Relaxed crystal structures

GaGeSb (P-3m1), relaxed in r2SCAN+rVV10:
{"group": "P-3m1", "cell": {"a": 4.217, "c": 10.378}, "sites": [["Ga", "2c", 0, 0, 0.1177], ["Ge", "2d", "1/3", "2/3", 0.465], ["Sb", "2d", "1/3", "2/3", 0.2107]]}

NdGaSi (I41md), relaxed in r2SCAN+rVV10:
{"group": "I4_1md", "cell": {"a": 4.198, "c": 14.215}, "sites": [["Nd", "4a", 0, 0, 0], ["Ga", "4a", 0, 0, 0.4167], ["Si", "4a", 0, 0, 0.5834]]}

SrGaGe (P63/mmc), relaxed in r2SCAN+rVV10:
{"group": "P6_3/mmc", "cell": {"a": 4.243, "c": 18.872}, "sites": [["Sr", "2a", 0, 0, 0], ["Sr", "2b", 0, 0, 0.25], ["Ga", "4f", "1/3", "2/3", 0.1438], ["Ge", "4f", "1/3", "2/3", 0.6122]]}

HfGaGe (Cmcm), relaxed in r2SCAN+rVV10:
{"group": "Cmcm", "cell": {"a": 3.803, "b": 14.634, "c": 3.766}, "sites": [["Hf", "4c", 0, 0.0967, 0.25], ["Ga", "4c", 0, 0.7516, 0.25], ["Ge", "4c", 0, 0.4328, 0.25]]}

TbMgGa (P-62m), relaxed in r2SCAN+rVV10:
{"group": "P-62m", "cell": {"a": 7.24, "c": 4.419}, "sites": [["Tb", "3f", 0.426, 0, 0], ["Mg", "3g", 0.7568, 0, 0.5], ["Ga", "1a", 0, 0, 0], ["Ga", "2d", "1/3", "2/3", 0.5]]}
